Relaxed structures: ScZn on amorphous HfO2

The learned potential PET-MAD made the oxide and the electrode by melting and quenching. DFT then relaxed the atoms toward forces of 0.1 eV/Å.

A periodic stack of oxide and electrode (Hf42O84Sc30Zn30), relaxed in r2SCAN:
186
Lattice="10.5 0 0 0 10.5 0 0 0 26.0295" pbc="T T T"
O 8.539 2.82 0.074
O 10.154 9.87 0.11
Hf 3.606 5.525 0.199
Hf 5.056 10.44 0.217
O 6.737 9.074 0.686
Hf 6.572 6.866 0.867
O 10.195 7.551 1.034
O 0.904 2.14 1.074
O 4.125 9.323 1.529
O 5.246 5.541 1.552
O 3.004 4.184 1.716
O 0.199 4.607 1.667
O 1.628 9.863 1.728
O 2.948 6.741 1.79
O 8.51 0.423 1.918
O 5.688 0.939 1.969
O 8.08 6.173 2.198
Hf 10.175 9.363 2.219
Hf 10.076 6.277 2.547
Hf 1.507 3.282 2.716
Hf 6.691 9.655 2.697
O 6.117 7.71 2.815
Hf 2.845 8.504 2.886
Hf 4.016 5.358 3.211
O 0.797 7.823 3.251
O 8.514 8.543 3.281
Hf 4.497 1.428 3.523
O 2.514 1.667 3.526
O 0.045 0.29 3.615
O 4.848 3.415 3.628
Hf 8.841 1.367 3.843
O 4.94 9.924 3.985
O 10.407 2.998 4.053
Hf 7.439 6.921 4.115
O 2.238 4.628 4.246
O 3.67 7.129 4.302
O 7.363 0.187 4.444
O 7.772 3.002 4.454
O 5.826 5.63 4.502
O 9.243 5.819 4.458
O 2.239 9.651 4.753
Hf 1.31 0.926 5.17
Hf 5.997 3.62 5.354
O 5.157 1.599 5.476
Hf 9.237 4.12 5.466
O 9.731 1.205 5.773
O 6.56 7.837 5.812
Hf 5.802 10.033 5.89
Hf 4.685 6.767 6.096
O 10.174 8.467 6.102
O 2.423 2.391 6.229
O 4.367 4.613 6.325
Hf 1.633 8.42 6.328
Hf 2.264 4.422 6.359
O 7.52 4.603 6.464
O 4.256 8.765 6.585
O 0.231 4.35 6.782
O 2.556 6.565 6.779
Hf 9.474 10.105 6.984
O 1.196 10.386 7.021
O 7.453 9.953 7.2
Sc 4.194 2.015 7.435
Sc 7.187 7.931 8.094
Sc 6.552 4.574 8.282
Sc 4.247 9.271 8.565
Sc 10.334 4.543 8.836
Sc 6.811 0.657 8.866
Zn 10.171 7.557 8.862
Sc 2.359 6.804 9.03
Zn 9.511 1.484 9.1
Sc 1.269 10.255 9.124
Zn 5.179 6.662 9.76
Zn 5.322 2.807 9.992
Zn 8.883 9.385 9.979
Zn 7.91 3.072 10.169
Sc 2.916 3.982 10.191
Zn 4.153 0.722 10.549
Zn 0.65 2.428 10.63
Sc 8.498 6.688 10.858
Zn 3.104 8.909 11.173
Sc 6.208 8.963 11.163
Zn 0.364 8.617 11.414
Zn 0.832 6 11.469
Zn 9.484 4.134 11.693
Sc 9.059 0.973 11.805
Sc 6.219 4.614 11.914
Zn 6.327 1.519 11.962
Sc 1.834 0.613 12.242
Sc 3.61 6.397 12.301
Zn 3.972 2.662 12.501
Sc 1.397 3.676 13.116
Zn 6.59 7.153 13.346
Zn 8.109 3.127 13.54
Sc 8.73 8.918 13.477
Sc 4.679 10.26 13.624
Sc 1.581 8.386 13.935
Sc 9.413 5.691 14.072
Zn 7.437 0.726 14.431
Zn 5.695 2.537 14.456
Zn 3.966 4.391 14.517
Sc 10.191 1.289 14.632
Zn 6.556 5.031 14.794
Zn 1.794 5.796 14.954
Sc 4.506 7.075 15.336
Sc 2.745 1.878 15.514
Zn 6.423 9.038 15.51
Zn 10.023 7.978 15.737
Zn 0.545 3.724 15.898
Zn 7.745 6.983 15.952
Zn 3.361 9.634 15.966
Sc 8.151 3.218 16.331
Zn 0.816 9.919 16.337
Sc 5.439 0.909 16.747
Zn 5.302 3.883 16.789
Zn 2.041 7.629 16.852
Sc 8.542 10.145 17.047
Zn 0.124 1.698 17.401
Sc 10.342 5.837 17.422
Sc 2.863 4.927 17.452
Sc 5.975 6.994 18.315
Sc 2.255 0.346 18.444
O 5.057 0.992 18.783
O 8.269 10.266 19.105
Hf 4.279 2.826 19.171
O 10.404 5.122 19.371
O 2.8 4.386 19.569
O 5.743 8.671 19.581
Hf 0.911 3.236 19.722
O 7.486 6.703 19.743
Hf 6.39 0.002 19.942
O 4.964 6.332 19.977
Hf 9.998 0.036 20.069
O 2.675 1.737 20.065
O 1.534 9.851 20.352
O 10.02 1.978 20.602
Hf 9.107 6.008 20.662
O 5.151 3.724 20.785
O 9.806 8.291 20.821
O 8.351 4.259 21.123
O 7.072 1.419 21.227
Hf 3.793 5.34 21.208
Hf 6.196 7.506 21.215
Hf 1.224 8.082 21.543
O 4.887 0.249 21.553
Hf 2.963 0.342 21.644
O 2.066 6.282 21.658
Hf 6.822 3.295 21.835
O 7.036 9.352 21.839
O 0.901 3.506 21.889
O 9.789 0.101 22.153
O 10.19 6.068 22.425
O 7.837 6.93 22.356
O 2.885 8.935 22.377
O 4.726 6.935 22.522
Hf 9.962 2.127 22.721
Hf 8.88 8.807 22.846
O 3.291 4.291 22.899
Hf 6.428 0.497 23.18
O 2.432 1.382 23.18
Hf 1.271 4.981 23.274
O 0.42 8.492 23.282
O 7.979 2.156 23.388
O 5.419 2.359 23.395
O 6.974 4.553 23.424
O 9.835 3.902 23.855
Hf 8.65 5.751 23.952
Hf 3.8 8.052 24.063
O 8.055 10.131 24.146
Hf 3.548 2.743 24.223
O 5.053 9.715 24.264
O 2.404 6.548 24.647
O 8.969 7.664 24.568
O 10.456 1.508 24.766
O 1.91 3.796 25
Hf 6.739 3.414 25.057
O 0.052 5.715 25.1
Hf 0.495 7.745 25.229
O 2.203 9.099 25.156
O 6.55 1.247 25.419
O 4.786 3.928 25.458
O 4.895 7.038 25.515
O 7.475 5.409 25.667
Hf 8.611 0.759 25.786
O 3.449 1.199 25.761
Hf 10.485 3.562 25.857
Hf 1.543 0.373 26.002

A periodic stack of oxide and electrode (Hf42O84Sc30Zn30), relaxed in r2SCAN:
186
Lattice="10.5 0 0 0 10.5 0 0 0 24.6618" pbc="T T T"
Hf 2.575 0.238 0.048
Hf 5.263 3.371 0.266
O 9.285 8.232 0.254
O 6.695 9.042 0.287
O 0.492 1.012 0.382
Hf 6.624 0.554 0.459
O 4.65 1.281 0.565
Hf 2.424 7.528 0.806
O 0.904 6.05 0.907
O 3.724 9.08 0.869
O 4.016 6.604 1.683
O 6.726 6.798 1.695
Hf 5.387 8.337 1.744
O 8.08 0.931 1.841
O 3.877 3.257 1.895
O 9.174 3.424 1.867
O 6.135 4.233 1.962
O 2.414 0.547 2.102
Hf 10.313 1.579 2.247
O 1.374 8.379 2.246
Hf 10.491 4.879 2.305
Hf 9.788 8.313 2.251
O 5.712 10.287 2.381
O 9.107 6.416 2.542
O 1.064 3.19 2.597
Hf 4.178 1.352 2.813
Hf 4.276 4.995 2.86
O 10.242 10.182 2.924
Hf 7.517 3.206 3.018
O 7.989 8.716 3.187
O 2.381 5.228 3.478
O 6.116 1.885 3.614
Hf 7.324 6.689 3.733
Hf 7.413 0.141 3.789
O 5.572 7.902 3.764
Hf 1.589 9.774 3.916
O 8.788 1.794 4.066
O 0.948 1.388 4.228
O 7.901 4.697 4.238
O 0.085 5.132 4.305
O 3.577 10.485 4.346
O 0.173 7.988 4.356
O 3.61 2.552 4.491
O 5.23 5.37 4.527
Hf 1.737 3.336 4.561
O 2.735 8.052 4.67
Hf 1.523 6.442 4.992
Hf 4.527 8.776 5.293
O 5.985 10.29 5.444
O 8.589 10.12 5.501
O 8.171 7.075 5.557
Hf 9.994 1.246 5.768
O 0.028 3.317 5.884
O 0.722 9.987 5.909
O 2.519 4.838 6.031
Hf 9.041 4.99 6.051
Hf 4.302 1.294 6.211
Hf 9.687 8.45 6.175
Hf 4.691 5.165 6.529
O 0.167 6.444 6.541
O 6.84 4.958 6.712
O 4.869 7.282 6.672
O 3.606 9.79 6.877
O 4.686 3.176 7.018
Sc 7.286 10.459 7.151
Sc 6.786 3.126 7.746
Sc 1.109 3.497 7.652
Sc 1.778 0.03 7.754
Sc 7.229 6.733 7.818
Sc 4.261 8.422 8.385
Zn 9.394 1.66 8.491
Sc 10.446 6.569 8.605
Zn 9.385 9.161 8.85
Zn 5.441 0.737 9.011
Sc 3.842 2.922 9.042
Zn 8.969 4.291 9.079
Zn 5.36 5.287 9.492
Zn 6.68 8.926 9.453
Zn 1.589 8.525 9.653
Zn 1.075 1.757 9.911
Zn 0.808 4.365 10.155
Sc 2.856 6.027 10.185
Zn 8.232 0.501 10.322
Sc 6.563 2.76 10.682
Sc 3.244 0.064 10.805
Sc 7.583 5.76 11.101
Zn 8.362 8.463 11.193
Zn 5.979 10.415 11.345
Sc 9.508 2.989 11.709
Sc 0.044 6.56 11.706
Sc 5.184 7.721 11.719
Sc 0.112 10.089 11.66
Zn 4.767 4.566 11.934
Zn 2.354 8.24 12.046
Sc 2.251 3.027 12.081
Sc 4.796 1.848 13.118
Zn 3.04 6.107 13.11
Sc 7.888 0.671 13.259
Zn 6.994 3.532 13.373
Zn 8.911 5.168 13.562
Zn 6.151 5.941 13.602
Zn 5.194 9.728 13.662
Zn 0.225 1.565 13.923
Sc 8.086 7.837 13.952
Zn 0.629 7.59 14.21
Sc 2.278 9.985 14.201
Sc 1.021 4.627 14.313
Zn 4.659 7.59 14.765
Zn 9.775 9.857 14.836
Sc 4.273 4.407 15.044
Zn 2.334 2.37 15.12
Zn 6.417 2.253 15.507
Zn 4.255 0.894 15.637
Sc 9.087 2.954 15.667
Zn 7.272 5.116 15.688
Zn 2.592 6.612 15.761
Zn 9.769 6.062 15.928
Sc 6.568 9.973 15.972
Zn 0.816 8.392 16.58
Sc 0.611 0.709 16.94
Sc 3.497 9.079 17.112
Sc 5.691 6.768 17.297
Sc 1.4 4.442 17.415
O 9.454 2.057 17.547
Sc 8.584 8.337 17.469
O 7.512 10.151 17.923
Hf 3.619 1.722 18.171
O 1.699 2.498 18.157
Hf 7.45 1.761 18.315
O 5.426 2.591 18.273
Hf 8.558 5.235 18.276
O 4.997 5.359 18.719
O 7.328 6.984 18.673
O 4.487 7.951 18.657
O 3.825 10.399 18.88
O 0.611 0.336 19.021
Hf 5.719 9.663 19.014
O 7.454 3.79 19.119
O 10.279 4.325 19.069
O 2.049 5.37 19.133
O 9.73 7.1 19.27
Hf 0.04 2.244 19.467
Hf 3.625 6.476 19.701
Hf 0.322 9.022 19.718
Hf 5.481 3.783 19.898
O 6.398 0.873 20.016
O 8.783 1.531 20.038
O 3.731 2.543 20.226
O 1.81 7.625 20.28
Hf 0.481 5.855 20.377
Hf 7.883 7.281 20.672
O 6.292 8.684 20.719
O 9.104 8.972 20.828
O 3.995 4.875 21.077
O 8.973 5.525 21.15
O 0.925 2.358 21.277
O 6.444 5.852 21.475
O 6.46 3.112 21.649
O 4.1 7.456 21.552
Hf 7.582 1.387 21.691
O 0.896 9.659 21.666
Hf 2.751 3.187 21.852
O 1.429 4.827 21.881
O 0.279 7.177 22.339
Hf 2.308 8.314 22.291
O 8.92 2.865 22.428
Hf 7.787 4.505 22.491
Hf 5.588 8.944 22.615
O 7.839 7.989 22.725
Hf 4.702 5.785 22.785
O 9.169 0.405 22.941
Hf 9.738 8.979 22.889
O 3.72 9.675 22.924
O 6.438 0.228 22.963
Hf 0.138 1.932 23.21
O 2.319 1.676 23.269
O 3.934 3.958 23.479
Hf 0.526 5.535 23.629
O 2.644 6.609 23.593
O 6.32 5.028 23.942
O 8.936 5.592 23.908
O 5.457 7.351 23.856
O 0.422 3.655 24.121
O 1.468 9.002 24.146
O 6.907 2.426 24.465
Hf 7.538 7.004 24.531

A periodic stack of oxide and electrode (Hf42O84Sc30Zn30), relaxed in r2SCAN:
186
Lattice="10.5 0 0 0 10.5 0 0 0 25.1828" pbc="T T T"
Hf 5.245 4.709 0.032
O 6.052 1.004 0.199
Hf 1.228 4.815 0.27
Hf 3.317 7.67 0.275
Hf 6.709 9.612 0.472
Hf 2.249 0.274 0.668
O 9.655 5.974 0.725
O 8.017 2.621 0.997
O 7.015 5.634 0.993
O 10.359 3.505 1.103
Hf 0.062 7.94 1.1
O 7.798 8.035 1.196
Hf 9.644 1.348 1.265
O 1.704 6.69 1.269
O 4.551 6.454 1.581
O 3.958 1.038 1.699
O 5.221 3.459 1.657
O 3.011 9.177 1.733
O 2.567 4.313 1.842
O 10.273 9.88 1.76
Hf 8.74 4.505 1.934
Hf 6.375 1.877 2.118
O 7.689 0.222 2.153
O 5.624 9.069 2.231
O 1.582 1.458 2.328
Hf 6.337 7.16 2.484
Hf 3.442 2.744 2.716
O 9.849 7.778 3.051
Hf 3.241 5.91 3.231
Hf 4.153 10.034 3.247
O 9.629 1.397 3.364
O 7.489 3.185 3.397
O 7.438 5.688 3.39
O 9.946 5.037 3.473
Hf 8.9 9.704 3.504
O 5.236 1.303 3.781
O 2.414 7.537 3.855
O 4.469 4.125 4.029
O 7.586 8.234 4.017
O 5.061 6.65 4.166
Hf 1.034 1.087 4.274
O 2.475 10.096 4.426
O 2.646 2.312 4.529
Hf 8.88 6.66 4.484
O 2.116 4.953 4.634
O 10.485 9.821 4.822
Hf 8.564 2.428 4.944
Hf 6.401 4.719 4.969
O 5.157 9.515 5
O 7.805 0.533 5.082
Hf 1.527 8.45 5.342
O 0.046 2.605 5.385
O 8.638 4.56 5.508
Hf 0.325 4.686 5.536
O 0.089 6.802 5.637
Hf 5.95 0.737 5.907
O 6.732 2.838 5.917
Hf 3.377 3.689 5.882
O 7.037 6.544 5.997
Hf 5.209 7.785 5.993
O 3.229 7.84 6.44
O 4.984 4.804 6.473
O 4.372 2.026 6.625
O 1.7 4.093 6.949
Sc 5.911 3.479 7.827
Zn 1.325 0.114 8.034
Sc 7.616 6.701 7.983
Zn 5.893 9.341 8.256
Sc 3.949 1.166 8.444
Sc 3.059 8.447 8.39
Sc 1.071 3.185 8.61
Zn 8.681 4.164 8.649
Zn 8.419 9.424 8.569
Zn 9.73 1.068 9.22
Zn 5.333 7.149 9.44
Sc 6.969 1.085 9.646
Zn 0.082 9.078 9.611
Sc 0.013 6.31 9.872
Zn 3.761 3.464 10.018
Zn 3.015 6.167 10.253
Sc 6.549 4.888 10.603
Zn 4.595 9.967 10.578
Sc 1.571 1.082 10.83
Sc 7.813 8.122 11.013
Zn 2.236 8.616 11.02
Sc 9.379 3.189 11.075
Zn 1.509 4.264 11.098
Zn 8.77 0.409 11.741
Sc 5.243 2.071 11.978
Zn 8.898 5.742 12.139
Zn 4.254 4.96 12.154
Sc 4.71 7.645 12.222
Zn 0.087 9.205 12.225
Zn 6.223 10.088 12.579
Sc 1.6 6.479 13.027
Sc 2.696 3.069 13.232
Sc 2.957 10.273 13.275
Zn 0.009 3.944 13.451
Sc 7.848 2.396 13.698
Sc 6.511 5.4 13.686
Sc 0.213 1.143 14.026
Sc 8.339 9.162 14.091
Zn 0.607 8.646 14.611
Zn 5.781 8.28 14.701
Zn 3.225 8.143 14.829
Zn 5.029 3.346 14.928
Zn 3.858 5.705 14.857
Sc 9.428 6.079 14.856
Sc 5.463 0.601 15.143
Zn 1.604 4.545 15.406
Zn 2.801 1.953 15.57
Zn 8.617 0.939 15.942
Zn 7.264 3.908 16.092
Sc 9.894 3.361 16.578
Zn 9.457 8.198 16.572
Sc 1.762 10.248 16.576
Sc 6.921 6.708 16.721
Sc 1.593 6.95 16.71
Zn 7.273 9.457 16.887
Sc 4.389 8.818 17.278
Sc 3.493 3.946 17.452
Zn 4.037 1.175 17.649
Sc 6.619 1.628 17.888
Sc 9.631 0.072 18.456
O 1.149 0.253 18.52
O 9.871 3.878 18.53
O 7.188 6.411 18.77
O 1.67 6.789 18.777
O 4.451 4.985 18.996
O 2.151 3.547 19.13
Hf 8.079 4.578 19.154
Hf 0.833 5.048 19.293
O 4.101 8.541 19.313
O 6.778 2.992 19.385
Hf 1.631 8.77 19.407
O 10.126 8.834 19.437
Hf 5.265 6.782 19.65
Hf 2.207 1.581 19.706
O 6.523 0.554 19.809
Hf 8.367 7.845 19.788
O 9.439 1.1 20.078
O 9.48 6.11 20.124
Hf 4.706 10.33 20.211
Hf 4.979 3.553 20.318
O 2.411 10.184 20.739
O 6.307 5.158 20.785
O 6.522 8.051 20.832
Hf 7.817 1.74 20.901
O 4.063 1.759 20.987
O 8.556 3.74 20.983
O 1.234 5.291 21.262
O 4.277 6.813 21.435
O 1.594 2.179 21.63
O 1.461 7.885 21.628
O 9.093 8.206 21.707
O 3.773 4.231 21.882
O 6.354 2.732 22.138
Hf 10.377 6.609 22.103
O 4.482 9.703 22.152
Hf 7.324 4.577 22.409
O 7.607 0.453 22.478
Hf 2.804 5.914 22.527
Hf 2.317 9.477 22.701
Hf 5.417 8.017 22.775
O 0.334 10.401 22.759
Hf 3.379 2.501 22.926
O 8.817 5.761 23.101
Hf 0.41 1.931 23.207
O 9.062 2.548 23.221
Hf 9.007 9.607 23.159
O 3.331 7.794 23.409
O 6.169 6.172 23.613
O 1.024 6.037 23.729
O 7.244 8.568 23.797
O 2.837 0.692 23.864
Hf 7.264 1.932 24.048
O 1.742 3.375 23.995
O 4.571 3.075 24.311
O 6.985 3.93 24.304
O 9.666 8.09 24.423
O 3.441 5.581 24.562
Hf 7.991 6.754 24.694
O 8.507 0.285 24.878
O 5.069 8.617 24.887
O 1.679 8.986 24.88
O 0.577 1.189 25.085

A periodic stack of oxide and electrode (Hf42O84Sc30Zn30), relaxed in r2SCAN:
186
Lattice="10.5 0 0 0 10.5 0 0 0 24.6799" pbc="T T T"
Hf 5.61 4.413 0.182
O 8.938 8.535 0.207
O 4.574 0.359 0.251
Hf 3.082 1.929 0.335
Hf 3.234 7.225 0.468
O 1.112 1.422 0.71
Hf 7.219 7.282 0.725
O 8.857 3.068 1.157
O 9.063 6.202 1.195
O 7.049 10.255 1.236
O 1.431 6.479 1.355
O 5.317 7.837 1.414
O 3.015 8.932 1.538
O 5.489 2.863 1.59
O 3.979 5.621 1.584
O 2.853 3.338 1.8
O 6.668 5.403 1.767
O 0.429 9.55 1.78
Hf 7.313 1.8 1.944
Hf 4.96 9.848 1.977
Hf 8.977 9.457 2.266
O 3.348 0.905 2.353
Hf 8.768 4.692 2.476
Hf 2.159 5.028 2.612
O 7.694 7.951 2.668
O 0.194 4.194 3.034
Hf 1.966 10.027 3.047
O 8.603 0.678 3.162
O 5.819 0.977 3.262
O 7.65 3.175 3.317
Hf 5.256 5.816 3.254
Hf 4.221 2.546 3.382
O 3.235 6.223 3.949
O 4.327 9.47 3.915
O 0.977 0.977 4.045
O 9.526 8.848 4.199
O 2.531 3.714 4.303
O 5.439 4.096 4.265
O 8.041 5.517 4.257
O 5.753 7.257 4.532
O 1.932 8.685 4.483
Hf 0.61 2.815 4.557
Hf 7.763 7.633 4.7
O 4.15 1.696 5.211
O 9.257 2.435 5.181
O 0.604 6.053 5.244
O 7.222 9.571 5.171
Hf 5.45 0.193 5.338
Hf 8.837 0.374 5.298
Hf 7.277 3.556 5.259
Hf 3.777 7.911 5.29
Hf 0.425 8.106 5.817
O 6.998 1.605 5.889
Hf 2.456 5.195 5.872
O 4.252 6.065 6.297
O 8.943 7.244 6.328
O 0.842 3.7 6.397
O 10.33 10.047 6.422
O 4.481 9.33 6.522
O 2.249 7.479 6.64
Hf 9.955 5.286 6.804
O 8.101 4.324 6.905
Zn 3.937 2.571 7.254
Sc 7.329 1.681 8.05
Sc 4.572 5.382 8.091
Sc 10.438 0.08 8.367
Sc 1.609 3.537 8.412
Sc 9.014 7.637 8.421
Sc 1.679 6.877 8.503
Sc 4.459 9.508 8.537
Sc 7.611 4.678 8.883
Zn 7.204 9.634 8.856
Zn 6.325 7.219 9.282
Zn 5.257 3.117 9.383
Zn 2.682 1.125 9.475
Zn 10.184 5.261 9.678
Zn 9.65 2.59 9.816
Zn 1.821 9.109 10.048
Zn 5.717 0.708 10.288
Zn 3.178 4.822 10.441
Zn 3.857 7.392 10.38
Zn 8.558 0.393 10.624
Zn 9.997 8.692 10.896
Zn 7.174 2.764 10.956
Zn 8.347 6.674 11.092
Zn 1.191 3.625 11.332
Sc 5.706 5.391 11.442
Sc 0.78 0.876 11.638
Sc 6.429 8.724 11.558
Sc 1.344 6.542 11.697
Sc 3.9 2.431 11.751
Zn 9.088 4.347 11.819
Sc 3.671 9.9 11.908
Zn 6.514 0.927 12.728
Zn 8.918 1.943 12.771
Zn 3.862 7.4 13.097
Zn 1.16 8.947 13.195
Sc 8.835 9.65 13.263
Sc 3.581 4.555 13.787
Sc 9.316 6.494 13.759
Sc 7.228 3.818 13.936
Sc 0.318 3.663 14.101
Sc 2.448 0.999 14.312
Sc 6.219 6.759 14.35
Zn 4.978 2.147 14.471
Zn 1.66 6.519 14.51
Sc 5.352 9.773 14.638
Zn 10.25 0.966 14.796
Zn 2.887 8.813 15.16
Sc 7.551 1.086 15.531
Zn 7.762 8.586 15.541
Sc 0.029 8.651 15.792
Zn 3.821 6.493 15.858
Zn 0.208 5.671 16.331
Zn 8.179 6.15 16.362
Zn 1.171 2.181 16.487
Sc 5.81 4.28 16.8
Sc 3.975 1.129 17.019
Sc 8.998 3.5 16.987
Sc 2.579 4.335 17.035
O 8.553 1.421 17.309
Sc 5.691 7.779 17.395
O 4.264 3.172 17.704
Sc 2.282 8.471 17.848
O 0.067 8.943 17.903
Hf 10.249 0.506 18.131
O 5.764 5.743 18.394
O 7.264 3.552 18.517
Hf 10.08 6.942 18.614
O 2.89 10.398 18.62
Hf 7.091 1.54 18.705
O 6.149 9.224 18.893
O 5.106 1.171 19.022
O 3.944 7.917 19.013
O 2.754 4.477 19.226
O 8.42 10.479 19.399
O 9.825 2.35 19.47
Hf 0.719 3.819 19.536
Hf 4.092 6.022 19.541
Hf 7.412 5.365 19.575
Hf 3.74 2.61 19.663
O 8.3 7.342 19.686
O 1.151 7.227 19.836
Hf 4.381 9.778 19.796
O 9.596 5.139 19.893
O 0.376 0.132 20.123
Hf 7.434 8.955 20.366
O 1.965 2.347 20.569
O 7.298 1.774 20.791
O 5.936 6.466 20.759
Hf 9.309 1.104 21.107
O 4.66 3.699 21.067
O 4.014 0.826 21.302
O 2.654 9.112 21.27
Hf 1.878 0.48 21.417
O 7.549 4.423 21.419
O 1.076 4.655 21.469
O 3.377 6.309 21.454
O 5.564 9.032 21.461
Hf 1.63 7.355 21.804
Hf 9.522 4.829 22.008
O 8.425 9.87 21.957
Hf 6.242 2.791 22.174
O 9.462 2.752 22.415
O 10.066 6.777 22.422
O 0.241 0.618 22.621
Hf 5.415 7.027 22.619
Hf 2.839 4.459 22.709
Hf 4.503 10.15 23.027
O 6.275 0.825 23.054
O 2.556 0.352 23.482
O 3.944 8.222 23.504
O 1.931 6.09 23.587
O 4.288 3.079 23.673
O 4.34 5.604 23.707
O 1.74 3.186 23.805
O 1.127 8.377 23.766
O 6.508 8.509 23.759
Hf 7.697 10.106 23.832
O 6.936 3.349 23.899
O 6.734 6.03 23.882
O 10.051 4.715 24.006
Hf 10.223 2.68 24.324
Hf 0.639 10.201 24.435
Hf 0.006 6.679 24.483
O 9.238 0.692 24.656

A periodic stack of oxide and electrode (Hf42O84Sc30Zn30), relaxed in r2SCAN:
186
Lattice="10.5 0 0 0 10.5 0 0 0 25.2051" pbc="T T T"
O 2.959 1.04 0.237
Hf 6.158 3.904 0.162
Hf 7.322 7.029 0.18
Hf 4.74 10.461 0.306
Hf 2.304 4.758 0.397
Hf 0.353 7.356 0.353
O 8.982 8.125 0.353
Hf 1.002 0.548 0.559
O 9.92 1.873 0.579
O 5.851 1.939 0.831
Hf 7.917 1.059 0.884
O 7.848 5.176 0.857
O 1.302 9.095 1.013
O 0.22 4.148 1.434
O 2.006 6.569 1.427
O 6.519 10.193 1.608
O 4.163 9.17 1.726
O 9.286 10.319 1.853
O 5.819 4.365 2.163
O 7.13 7.289 2.159
O 2.639 4.13 2.3
O 10.087 6.925 2.29
O 1.204 1.433 2.361
O 7.912 2.436 2.411
Hf 8.795 8.556 2.647
Hf 9.93 2.604 2.747
Hf 2.571 8.376 2.681
O 4.365 1.117 2.854
Hf 7.436 5.368 3.009
Hf 0.82 5.357 3.097
Hf 5.903 2.557 3.169
Hf 2.711 2.352 3.412
Hf 5.577 9.928 3.385
O 9.254 4.547 3.507
O 1.66 9.652 3.794
O 0.963 3.463 3.985
O 1.89 6.909 3.952
O 7.359 9.126 4.006
O 4.213 8.664 4.186
O 9.532 1.435 4.387
O 4.332 3.135 4.396
O 6.473 1.047 4.483
O 9.884 8.612 4.451
O 6.888 3.963 4.601
O 7.913 6.579 4.659
O 5.011 5.911 4.949
Hf 0.435 0.106 5.035
O 1.88 1.6 5.197
O 0.417 5.412 5.35
Hf 0.84 7.49 5.627
Hf 8.868 5.113 5.788
Hf 4.547 7.535 5.845
Hf 8.103 8.399 5.807
Hf 7.893 1.578 5.936
Hf 5.11 4.212 5.943
Hf 1.248 3.424 6.109
O 8.925 10.288 6.237
O 9.126 3.152 6.294
O 6.195 8.612 6.437
O 2.639 7.375 6.493
O 3.032 4.064 6.618
O 0.864 9.359 6.601
O 9.516 7.066 6.671
O 6.207 2.679 6.915
Sc 10.206 10.132 8.116
Sc 5.27 1.689 8.445
Sc 9.566 3.255 8.372
Zn 5.071 6.281 8.353
Sc 2.719 7.966 8.426
Sc 5.802 8.957 8.468
Zn 1.372 1.997 8.601
Sc 9.474 6.447 8.633
Zn 3.005 0.14 8.693
Sc 2.988 4.368 8.726
Sc 6.702 4.302 8.86
Zn 7.75 0.742 9.011
Zn 8.326 8.823 9.629
Zn 1.341 6.422 10.151
Zn 6.978 6.799 10.225
Zn 10.006 1.457 10.302
Zn 0.959 8.984 10.572
Zn 4.838 3.375 10.673
Zn 3.752 9.273 10.732
Zn 8.508 4.707 10.86
Sc 4.266 6.482 10.944
Sc 2.13 1.224 11.128
Sc 0.652 4.042 11.259
Sc 7.455 2.074 11.405
Zn 9.104 10.128 11.607
Zn 4.819 1.056 11.77
Sc 9.351 7.247 11.767
Sc 6.345 9.202 11.823
Zn 3.251 4.112 12.368
Sc 6.272 4.825 12.721
Zn 10.105 1.865 12.899
Sc 1.81 6.883 12.92
Zn 0.709 9.905 13.038
Sc 3.463 9.731 13.489
Zn 4.668 7.18 13.564
Zn 7.276 7.362 13.711
Zn 7.913 2.895 14.031
Sc 10.015 4.822 14.129
Sc 2.08 2.122 14.169
Zn 10.129 7.971 14.296
Sc 8.313 10.412 14.323
Sc 5.339 1.733 14.434
Zn 5.874 9.074 15.049
Sc 3.445 4.942 15.072
Zn 7.46 5.233 15.215
Zn 10.182 2.038 15.643
Zn 3.111 7.769 15.608
Zn 0.947 6.467 15.932
Sc 0.848 9.801 15.964
Zn 5.534 6.688 16.084
Sc 8.318 7.711 16.246
Zn 3.623 10.199 16.196
Zn 7.82 2.045 16.328
Zn 1.235 3.938 16.414
Sc 5.855 3.871 16.957
Sc 3.186 2.145 17.138
Sc 6.173 0.195 17.254
Sc 9.15 4.353 17.445
O 0.55 9.643 18.111
Sc 3.284 5.916 18.201
O 8.681 8.026 18.256
Sc 0.124 1.588 18.394
Hf 0.307 7.412 18.453
O 7.032 4.497 18.648
Hf 7.126 6.53 18.835
Hf 2.456 9.823 18.864
O 7.301 0.452 18.997
O 2.281 1.449 19.019
O 9.958 5.516 18.992
O 5.091 6.583 19.024
O 2.347 7.725 19.015
O 9.175 2.944 19.086
Hf 7.022 2.468 19.359
Hf 8.604 9.481 19.821
O 4.219 9.806 20.015
O 2.841 5.112 20.084
O 6.802 8.295 20.058
O 9.856 0.615 20.224
Hf 3.078 3.053 20.234
O 10.134 7.983 20.325
O 5.093 2.247 20.444
Hf 4.829 7.906 20.491
Hf 9.657 4.282 20.573
O 0.908 3.013 20.71
O 8.214 5.974 20.87
O 1.601 9.937 21.081
O 7.726 3.462 21.185
Hf 4.796 0.583 21.53
Hf 0.613 1.222 21.663
O 0.405 5.622 21.699
O 6.864 0.656 21.775
O 2.902 1.474 21.842
O 5.317 6.416 21.911
O 3.091 7.608 21.878
O 8.765 9.204 21.877
Hf 2.374 5.641 21.992
Hf 9.517 7.203 22.044
O 5.32 9.044 22.228
O 3.214 3.875 22.271
Hf 6.966 5.267 22.424
O 9.708 2.345 22.803
Hf 7.683 2.181 22.894
Hf 1.897 9.122 22.851
Hf 7.157 9.383 23.015
O 6.174 3.553 23.222
O 7.737 7.303 23.206
O 8.749 4.877 23.297
O 0.437 7.918 23.439
O 0.999 0.314 23.607
O 4.818 0.966 23.588
Hf 4.545 7.401 23.618
Hf 3.286 2.399 23.769
O 3.037 6.099 24.006
O 7.75 0.39 24.166
O 3.434 9.08 24.16
O 1.481 3.165 24.412
O 5.855 5.887 24.445
Hf 9.922 3.764 24.648
O 0.477 5.558 24.674
O 5.987 8.608 24.705
O 7.939 2.875 24.853
O 4.044 3.769 25.029
